Relaxed crystal structures

Ir2VO7 (P4/nmm), relaxed in r2SCAN+rVV10:
{"group": "P4/nmm", "origin": 2, "cell": {"a": 5.717, "c": 7.367}, "sites": [["Ir", "4f", 0.75, 0.25, 0.2488], ["V", "2c", 0.25, 0.25, 0.3283], ["O", "2a", 0.75, 0.25, 0], ["O", "2b", 0.75, 0.25, 0.5], ["O", "2c", 0.25, 0.25, 0.5435], ["O", "8j", 0.0358, 0.0358, 0.2393]]}

Ir2VO7 (P-1), relaxed in r2SCAN+rVV10:
{"group": "P-1", "cell": {"a": 8.89, "b": 4.583, "c": 5.275, "alpha": 89.89, "beta": 93.9, "gamma": 75.5}, "sites": [["Ir", "1a", 0, 0, 0], ["Ir", "1g", 0, 0.5, 0.5], ["Ir", "2i", 0.2916, 0.3573, 0.1975], ["V", "2i", 0.3233, 0.8491, 0.6979], ["O", "2i", 0.0805, 0.2946, 0.1937], ["O", "2i", 0.0814, 0.1338, 0.6947], ["O", "2i", 0.2096, 0.5843, 0.5001], ["O", "2i", 0.2106, 0.7179, 0.9879], ["O", "2i", 0.3525, 0.1296, 0.901], ["O", "2i", 0.354, 0.0114, 0.4148], ["O", "2i", 0.4976, 0.5875, 0.7532]]}

Ir2VO7 (Pnma), relaxed in r2SCAN+rVV10:
{"group": "Pnma", "cell": {"a": 5.354, "b": 17.901, "c": 4.663}, "sites": [["Ir", "8d", 0.8336, 0.0708, 0.0162], ["V", "4c", 0.9189, 0.25, 0.0451], ["O", "8d", 0.6407, 0.032, 0.6797], ["O", "8d", 0.0363, 0.1082, 0.3115], ["O", "8d", 0.8513, 0.1739, 0.8489], ["O", "4c", 0.2385, 0.25, 0.1497]]}

Ir2VO7 (Immm), relaxed in r2SCAN+rVV10:
{"group": "Immm", "cell": {"a": 3.044, "b": 6.34, "c": 23.634}, "sites": [["Ir", "2a", 0, 0, 0], ["Ir", "2c", 0.5, 0.5, 0], ["Ir", "4j", 0.5, 0, 0.6364], ["V", "4j", 0.5, 0, 0.145], ["O", "4g", 0, 0.3036, 0], ["O", "4j", 0.5, 0, 0.0516], ["O", "4i", 0, 0, 0.5826], ["O", "4i", 0, 0, 0.6859], ["O", "8l", 0, 0.1897, 0.132], ["O", "4j", 0.5, 0, 0.2112]]}

Ir2VO7 (Cc), relaxed in r2SCAN+rVV10:
{"group": "Cc", "cell": {"a": 17.17, "b": 4.615, "c": 5.253, "beta": 94.4}, "sites": [["Ir", "4a", 0.25, 0.2537, 0], ["Ir", "4a", 0.0998, 0.237, 0.3022], ["V", "4a", 0.4037, 0.2372, 0.6798], ["O", "4a", 0.2908, 0.5787, 0.1962], ["O", "4a", 0.2074, 0.9225, 0.8049], ["O", "4a", 0.3536, 0.9369, 0.5015], ["O", "4a", 0.1426, 0.5745, 0.5028], ["O", "4a", 0.4199, 0.5488, 0.934], ["O", "4a", 0.0627, 0.9277, 0.1], ["O", "4a", 0.494, 0.0996, 0.7602]]}

Pt2VO7 (Cc), no spin, relaxed in r2SCAN+rVV10:
{"group": "Cc", "cell": {"a": 17.045, "b": 4.655, "c": 5.269, "beta": 93.77}, "sites": [["Pt", "4a", 0.25, 0.2542, 0], ["Pt", "4a", 0.0995, 0.2355, 0.3051], ["V", "4a", 0.4022, 0.2388, 0.6695], ["O", "4a", 0.291, 0.5954, 0.1846], ["O", "4a", 0.21, 0.9026, 0.8217], ["O", "4a", 0.3553, 0.9282, 0.4995], ["O", "4a", 0.1404, 0.5852, 0.4962], ["O", "4a", 0.4193, 0.557, 0.9227], ["O", "4a", 0.0604, 0.9113, 0.116], ["O", "4a", 0.4927, 0.1031, 0.7608]]}

Pt2VO7 (P-1), no spin, relaxed in r2SCAN+rVV10:
{"group": "P-1", "cell": {"a": 8.859, "b": 4.64, "c": 5.256, "alpha": 89.78, "beta": 93.2, "gamma": 75.3}, "sites": [["Pt", "1a", 0, 0, 0], ["Pt", "1g", 0, 0.5, 0.5], ["Pt", "2i", 0.2916, 0.3567, 0.1951], ["V", "2i", 0.324, 0.8592, 0.6973], ["O", "2i", 0.0739, 0.3179, 0.1752], ["O", "2i", 0.0806, 0.1174, 0.6817], ["O", "2i", 0.2122, 0.5705, 0.5042], ["O", "2i", 0.2146, 0.7283, 0.9867], ["O", "2i", 0.3564, 0.1405, 0.8858], ["O", "2i", 0.3511, -0.0048, 0.4019], ["O", "2i", 0.4952, 0.591, 0.753]]}

Ir2VO7 (P21/c), relaxed in r2SCAN+rVV10:
{"group": "P2_1/c", "cell": {"a": 17.002, "b": 4.602, "c": 5.318, "beta": 94.35}, "sites": [["V", "4e", 0.0746, 0.9857, 0.8238], ["Ir", "4e", 0.2719, 0.011, 0.9536], ["Ir", "4e", 0.4246, 0.9993, 0.6539], ["O", "4e", 0.03, 0.6876, 0.6586], ["O", "4e", 0.0988, 0.2988, 0.0941], ["O", "4e", 0.1696, 0.8427, 0.909], ["O", "4e", 0.2373, 0.3222, 0.7523], ["O", "4e", 0.3173, 0.6792, 0.1604], ["O", "4e", 0.3815, 0.328, 0.4581], ["O", "4e", 0.4688, 0.6768, 0.8556]]}

Ir2VO7 (Pna21), relaxed in r2SCAN+rVV10:
{"group": "Pna2_1", "cell": {"a": 5.399, "b": 4.461, "c": 17.328}, "sites": [["Ir", "4a", 0.7069, 0.0066, 0.2518], ["Ir", "4a", 0.0184, 0.9838, 0.1005], ["V", "4a", 0.0238, 0.9864, 0.4071], ["O", "4a", 0.4833, 0.7138, 0.2035], ["O", "4a", 0.2329, 0.3, 0.1474], ["O", "4a", 0.8084, 0.6946, 0.0609], ["O", "4a", 0.4575, 0.2533, 0.2989], ["O", "4a", 0.219, 0.7179, 0.3524], ["O", "4a", 0.7503, 0.2713, 0.4257], ["O", "4a", 0.9842, 0.8299, 0.4958]]}

Ir2VO7 (P21/c), relaxed in r2SCAN+rVV10:
{"group": "P2_1/c", "cell": {"a": 9.594, "b": 4.541, "c": 10.07, "beta": 98.43}, "sites": [["V", "4e", 0.1274, -0.024, 0.2585], ["Ir", "4e", 0.2834, 0.0169, 0.557], ["Ir", "4e", 0.4279, -0.0004, 0.8531], ["O", "4e", 0.8579, 0.3318, 0.0698], ["O", "4e", 0.0084, 0.2778, 0.3145], ["O", "4e", 0.1669, 0.3062, 0.6183], ["O", "4e", 0.2973, 0.2922, 0.8883], ["O", "4e", 0.4419, 0.3072, 0.1826], ["O", "4e", 0.5824, 0.3005, 0.4764], ["O", "4e", 0.7214, 0.3001, 0.7703]]}

Ir2VO7 (P21/c), relaxed in r2SCAN+rVV10:
{"group": "P2_1/c", "cell": {"a": 17.164, "b": 4.612, "c": 5.26, "beta": 94.25}, "sites": [["Ir", "4e", 0.0751, 0.0027, 0.8459], ["Ir", "4e", 0.425, 0.014, 0.6492], ["V", "4e", 0.2288, 0.988, 0.5252], ["O", "4e", 0.031, 0.6792, 0.6442], ["O", "4e", 0.1166, 0.3255, 0.0446], ["O", "4e", 0.1782, 0.6896, 0.3441], ["O", "4e", 0.2457, 0.297, 0.7809], ["O", "4e", 0.3191, 0.8506, 0.6049], ["O", "4e", 0.3884, 0.3259, 0.4498], ["O", "4e", 0.4664, 0.6698, 0.8428]]}

Ir2VO7 (P21/c), relaxed in r2SCAN+rVV10:
{"group": "P2_1/c", "cell": {"a": 17.178, "b": 4.608, "c": 5.261, "beta": 94.4}, "sites": [["Ir", "2a", 0, 0, 0], ["Ir", "2d", 0.5, 0, 0.5], ["Ir", "4e", 0.3496, 0.0128, 0.8022], ["V", "4e", 0.1536, 0.9879, 0.6818], ["O", "4e", 0.0411, 0.3247, 0.1984], ["O", "4e", 0.1039, 0.6891, 0.5059], ["O", "4e", 0.1705, 0.2969, 0.9376], ["O", "4e", 0.2443, 0.8486, 0.7603], ["O", "4e", 0.3128, 0.3236, 0.6011], ["O", "4e", 0.3929, 0.6744, 0.0033], ["O", "4e", 0.4575, 0.3297, 0.3059]]}

Ir2VO7 (P2/c), relaxed in r2SCAN+rVV10:
{"group": "P2/c", "cell": {"a": 16.902, "b": 4.627, "c": 5.285, "beta": 94.02}, "sites": [["Ir", "4g", 0.0999, 0.2406, 0.7845], ["Ir", "4g", 0.2536, 0.2524, 0.4815], ["V", "4g", 0.4045, 0.242, 0.1468], ["O", "2e", 0, 0.5623, 0.25], ["O", "4g", 0.0633, 0.9312, 0.5801], ["O", "4g", 0.1454, 0.5706, -0.0106], ["O", "4g", 0.2107, 0.9217, 0.2864], ["O", "4g", 0.2965, 0.5824, 0.6762], ["O", "4g", 0.3586, 0.9394, 0.9833], ["O", "4g", 0.425, 0.554, 0.4068], ["O", "2f", 0.5, 0.1056, 0.25]]}

Ir2VO7 (P21/c), relaxed in r2SCAN+rVV10:
{"group": "P2_1/c", "cell": {"a": 36.401, "b": 4.516, "c": 5.482, "beta": 93.72}, "sites": [["Ir", "4e", 0.0353, 0, 0.8475], ["Ir", "4e", 0.1059, -0.0002, 0.5426], ["Ir", "4e", 0.1766, 0.0004, 0.2383], ["Ir", "4e", 0.2471, 0.0006, 0.9351], ["V", "4e", 0.3173, 0.9948, 0.6037], ["V", "4e", 0.4036, 0.0175, 0.7633], ["O", "4e", 0.0569, 0.3101, 0.0612], ["O", "4e", 0.0137, 0.69, 0.6337], ["O", "4e", 0.1275, 0.3104, 0.7561], ["O", "4e", 0.0844, 0.6899, 0.3288], ["O", "4e", 0.1979, 0.3093, 0.4518], ["O", "4e", 0.155, 0.6904, 1.0239], ["O", "4e", 0.2683, 0.3191, 0.1442], ["O", "4e", 0.2258, 0.6869, 0.7227], ["O", "4e", 0.2951, 0.705, 0.4293], ["O", "4e", 0.3289, 0.2866, 0.8832], ["O", "4e", 0.3605, 0.8328, 0.698], ["O", "4e", 0.4078, 0.2728, 0.5312], ["O", "4e", 0.4352, 0.781, 0.7629], ["O", "4e", 0.5072, 0.8807, 0.5125]]}

Ir2VO7 (C2/c), relaxed in r2SCAN+rVV10:
{"group": "C2/c", "cell": {"a": 16.871, "b": 4.598, "c": 5.288, "beta": 93.85}, "sites": [["Ir", "8f", 0.0995, 0.2403, 0.2862], ["V", "4c", 0.25, 0.25, 0], ["O", "4e", 0, 0.4428, 0.25], ["O", "8f", 0.0634, 0.0674, 0.5797], ["O", "8f", 0.1454, 0.4271, 0.988], ["O", "8f", 0.2102, 0.0648, 0.2957]]}

Ir2VO7 (Pna21), relaxed in r2SCAN+rVV10:
{"group": "Pna2_1", "cell": {"a": 5.257, "b": 4.614, "c": 17.189}, "sites": [["Ir", "4a", -0.0085, 0.0036, 0.246], ["Ir", "4a", 0.3326, 0.9868, 0.0966], ["V", "4a", 0.632, 0.987, 0.3997], ["O", "4a", 0.1775, 0.3289, 0.2862], ["O", "4a", 0.8071, 0.6719, 0.2038], ["O", "4a", 0.4658, 0.6892, 0.3492], ["O", "4a", 0.5212, 0.3258, 0.139], ["O", "4a", 0.8867, 0.2921, 0.4143], ["O", "4a", 0.1399, 0.6764, 0.0603], ["O", "4a", 0.6825, 0.8502, 0.4902]]}
